Relaxed point defects in Si2GeCu6S9 (P1)

Each is one defect in a periodic cell, named by the atoms that it adds and removes. Nearby atoms may have rearranged, and its site needn't be the most stable one. Unless it was free, the lattice is the bulk crystal's, which may come from another functional.

Ge in place of one S atom (Cu18Ge4S26Si6, charge -1, atomic moments summing to 0.7 μB), loosely relaxed in r2SCAN:
54
Lattice="3.2265 -1.8633 9.047 -9.5717 5.4749 -0.0609 -0.0514 -11.039 0.0456" pbc="T T T"
Cu -3.144 1.791 -0.007
Cu -6.359 3.631 0.011
Cu -0.012 -7.353 0.094
S -3.158 -5.548 2.104
S -6.344 -0.017 2.116
S 0.009 -11.05 2.174
S -6.368 -3.768 2.242
S -0.032 -3.743 2.213
S -3.233 -1.853 2.213
S -3.148 1.757 2.238
S -6.429 3.659 2.265
S -0.067 -7.334 2.355
Ge -8.467 -3.644 2.875
Ge -5.24 1.9 2.866
Cu -5.275 -5.624 3.022
Ge -2.104 -3.612 3.047
Cu -5.333 -1.927 3.031
Cu -8.471 -0.062 2.979
Cu -2.066 -0.119 3.013
Cu -2.212 -7.432 3.074
Cu 1.005 -1.963 3.091
S -5.301 1.821 5.248
S 1.09 -9.145 5.322
S -2.325 -7.479 5.344
S -5.309 -5.638 5.306
S 1.109 -5.551 5.334
S -5.444 -1.864 5.315
S 0.965 -1.796 5.347
S -2.01 -0.023 5.279
Ge -2.214 -3.864 5.438
Si -7.468 -1.824 5.915
Si -1.093 -1.847 5.907
Si -4.327 -7.383 5.962
Cu -7.45 -5.594 6.044
Cu -4.16 -0.071 5.984
Cu -1.04 -9.214 6.134
Cu -1.009 -5.791 6.065
Cu 2.115 -3.626 6.087
Cu -4.447 -3.715 6.185
S -4.35 -7.44 8.199
S 2.058 -7.396 8.211
S -1.106 -1.842 8.219
S -0.99 -5.635 8.334
S -4.17 -0.096 8.272
S 2.18 -11.088 8.381
S -1.003 -9.157 8.386
S -4.169 -3.63 8.432
S 2.219 -3.592 8.36
Si -3.178 -1.836 8.929
Si 3.122 -12.867 9.003
Si -0.042 -7.392 8.986
Cu -3.137 -5.642 9.03
Cu 0.021 -3.71 9.014
Cu -6.325 -0.103 8.961

Ge in place of one Cu atom (Cu17Ge4S27Si6, charge +3), loosely relaxed in r2SCAN:
54
Lattice="3.2265 -1.8633 9.047 -9.5717 5.4749 -0.0609 -0.0514 -11.039 0.0456" pbc="T T T"
Cu -9.58 -1.904 -0.011
Cu -3.203 -1.865 0.048
Cu -6.361 3.634 0.01
S -3.177 -5.564 2.134
S -6.298 -0.009 2.113
S 0 -11.054 2.202
S -6.345 -3.768 2.215
S -0.013 -3.727 2.241
S -3.168 1.742 2.211
S -0.089 -7.377 2.306
S -3.248 -1.831 2.293
S -6.437 3.675 2.255
Ge -8.397 -3.741 2.939
Cu -5.283 -5.627 3.035
Ge -2.2 -3.646 2.975
Cu -2.066 -0.084 3.019
Ge -5.215 1.996 2.965
Cu -2.2 -7.471 3.101
Ge 1.055 -5.573 3.091
Cu -5.394 -1.928 3.052
Cu 1.03 -1.921 3.108
S 1.058 -9.204 5.347
S -5.28 -5.589 5.313
S -2.118 -3.674 5.306
S -5.44 -1.87 5.321
S -2.051 -0.068 5.287
S -5.276 1.85 5.298
S -2.286 -7.42 5.372
S 1.089 -5.567 5.406
S 0.95 -1.874 5.368
Si -7.429 -1.938 5.941
Si -1.075 -1.812 5.945
Si -4.304 -7.332 5.988
Cu -7.429 -5.649 6.046
Cu -1.083 -5.605 6.049
Cu -4.194 -0.078 6.009
Cu -1.089 -9.231 6.138
Cu -4.267 -3.704 6.103
Cu 2.143 -3.668 6.157
S -4.336 -7.442 8.217
S 2.045 -7.408 8.214
S -1.117 -1.904 8.184
S -1 -5.588 8.317
S -4.185 -0.083 8.282
S 2.164 -11.108 8.385
S -1.02 -9.158 8.396
S -4.179 -3.657 8.364
S 2.212 -3.621 8.424
Si -3.225 -1.86 8.829
Si -6.424 -7.396 8.944
Si -0.076 -7.376 8.938
Cu -3.14 -5.638 9.016
Cu -6.321 -0.109 8.982
Cu 0.065 -0.085 9.007

Ge in place of one Cu atom (Cu17Ge4S27Si6, charge +1), loosely relaxed in r2SCAN:
54
Lattice="3.2265 -1.8633 9.047 -9.5717 5.4749 -0.0609 -0.0514 -11.039 0.0456" pbc="T T T"
Cu -3.156 -1.869 0.037
Cu -6.367 3.627 -0.017
Cu -9.544 -1.879 0.106
S -5.863 -0.114 1.876
S -0.017 -11.03 2.184
S -3.106 -9.181 2.248
S -3.225 -5.536 2.172
S -6.422 -3.833 2.221
S -0.137 -3.653 2.227
S -6.449 3.593 2.233
S -3.323 -1.816 2.296
S -0.023 -7.292 2.417
Ge -5.155 1.902 2.822
Ge -2.216 -3.59 2.929
Cu -5.352 -5.684 3.037
Ge -8.469 -3.68 2.958
Cu -2.089 -0.064 2.959
Cu -2.174 -7.352 3.138
Cu -5.43 -2.089 3.14
Cu 0.999 -1.89 3.056
Ge -8.291 0.091 3.13
S -2.06 -0.075 5.244
S -5.296 1.811 5.219
S -5.291 -5.614 5.306
S -2.142 -3.659 5.271
S 0.971 -1.872 5.314
S 1.045 -9.205 5.381
S -2.31 -7.425 5.393
S -5.51 -1.874 5.356
S 0.995 -5.61 5.615
Si -1.056 -1.816 5.875
Si -4.337 -7.381 5.951
Cu -4.206 -0.095 5.996
Cu -1.117 -9.247 6.138
Si 2.068 -7.386 6.084
Cu -7.434 -5.651 6.057
Cu -1.217 -5.606 6.13
Cu -4.29 -3.709 6.09
Cu 2.15 -3.679 6.13
S -1.057 -1.908 8.075
S -4.352 -7.461 8.188
S 2.039 -7.449 8.299
S -4.172 -0.114 8.278
S 2.209 -11.072 8.395
S -1.015 -9.157 8.403
S -1.042 -5.595 8.403
S -4.172 -3.635 8.351
S 2.231 -3.605 8.4
Si -3.134 -1.866 8.814
Si 3.141 -12.86 9.002
Si -0.087 -7.375 8.991
Cu -3.206 -5.633 9.019
Cu -6.318 -0.148 8.969
Cu 0.099 -0.108 8.994

Ge in place of one Si atom (Cu18Ge4S27Si5, charge -2), loosely relaxed in r2SCAN:
54
Lattice="3.2265 -1.8633 9.047 -9.5717 5.4749 -0.0609 -0.0514 -11.039 0.0456" pbc="T T T"
Cu -6.349 3.611 -0.008
Cu -3.196 -9.139 0.079
Cu -0.026 -7.334 0.087
Cu -0.048 -3.765 0.075
Cu -3.193 -1.941 0.078
S -3.282 -5.797 1.84
S -6.354 -3.758 2.23
S -6.353 -0.02 2.153
S 0.005 -11.066 2.288
S -0.043 -7.331 2.345
S -0.137 -3.75 2.31
S -3.211 -1.929 2.313
S -3.143 1.708 2.28
S -6.485 3.63 2.261
Ge -8.453 -3.648 2.864
Cu -8.492 -0.032 2.943
Ge -5.242 1.91 2.87
Cu -2.188 -7.46 3.002
Cu -5.304 -5.646 2.97
Cu -5.326 -1.918 3.032
Cu -2.045 -0.182 3.036
Cu 0.933 -1.974 3.145
Ge -2.317 -3.94 3.215
S 1.108 -9.142 5.293
S -2.24 -7.3 5.275
S -5.215 -5.55 5.272
S 1.161 -5.547 5.292
S -5.424 -1.873 5.32
S -2.035 -0.073 5.323
S -5.251 1.882 5.256
S 0.975 -1.789 5.426
S -1.992 -3.509 5.738
Cu -1.078 -9.162 5.931
Si -4.24 -7.309 5.92
Si -7.443 -1.824 5.899
Cu -7.369 -5.57 6.02
Cu -0.968 -5.556 6.035
Cu -4.188 -0.067 6.031
Cu 2.159 -3.656 6.112
Cu -4.244 -3.67 6.166
Si -1.023 -1.747 6.158
S -4.259 -7.435 8.139
S -1.078 -9.248 8.17
S 2.014 -7.425 8.169
S 2.139 -11.01 8.348
S -1.012 -5.653 8.295
S -4.229 -0.116 8.318
S 2.159 -3.705 8.354
S -1.069 -1.802 8.396
S -4.176 -3.614 8.451
Si -0.133 -7.495 8.831
Cu -3.144 -5.634 9.014
Ge 3.159 -1.851 8.953
Si -3.203 -1.831 8.988

Ge in place of one Si atom (Cu18Ge4S27Si5, charge -3, atomic moments summing to 0.7 μB), loosely relaxed in r2SCAN:
54
Lattice="3.2265 -1.8633 9.047 -9.5717 5.4749 -0.0609 -0.0514 -11.039 0.0456" pbc="T T T"
Ge -9.565 5.47 -0.058
Cu -3.192 -9.147 0.055
Cu -0.038 -7.373 0.058
Cu -0.098 -3.732 0.083
Cu -3.181 -1.942 0.123
S -3.286 -5.784 1.813
S -6.403 -3.771 2.214
S -6.36 -0.026 2.151
S -6.502 3.64 2.222
S -0.014 -7.342 2.318
S -0.127 -3.738 2.324
S -3.171 1.701 2.255
S -3.211 -1.945 2.355
S -0.04 0.014 2.556
Ge -5.261 1.923 2.847
Cu -2.173 -7.465 2.883
Cu -5.309 -5.64 2.937
Ge -8.495 -3.677 2.916
Cu -8.496 -0.038 2.942
Cu -5.346 -1.944 3.015
Ge -2.299 -3.964 3.229
Cu 0.949 -1.958 3.159
Cu -2.184 -0.159 3.177
S -2.174 -7.293 5.146
S -5.19 -5.557 5.227
S -5.236 1.895 5.217
S 1.139 -9.129 5.32
S 1.173 -5.542 5.285
S -5.425 -1.87 5.307
S -2.068 -0.059 5.444
S 0.975 -1.802 5.459
S -1.986 -3.498 5.735
Cu -1.058 -9.129 5.922
Si -4.155 -7.304 5.859
Si -7.437 -1.811 5.908
Cu -7.336 -5.59 6.016
Cu -0.963 -5.561 6.024
Cu -7.385 1.82 6.048
Cu -4.242 -3.668 6.139
Cu -4.248 -0.06 6.07
Si -1.014 -1.745 6.193
S -4.138 -7.449 7.986
S -1.056 -9.24 8.157
S 2.02 -7.418 8.167
S 2.125 -11.033 8.324
S -1.006 -5.639 8.284
S 2.138 -3.707 8.338
S -4.187 -3.617 8.426
S -1.079 -1.822 8.421
S -4.261 -0.124 8.354
Si -0.13 -7.48 8.808
Cu -3.151 -5.627 8.995
Si -3.219 -1.842 8.988
Cu -3.107 1.737 8.993
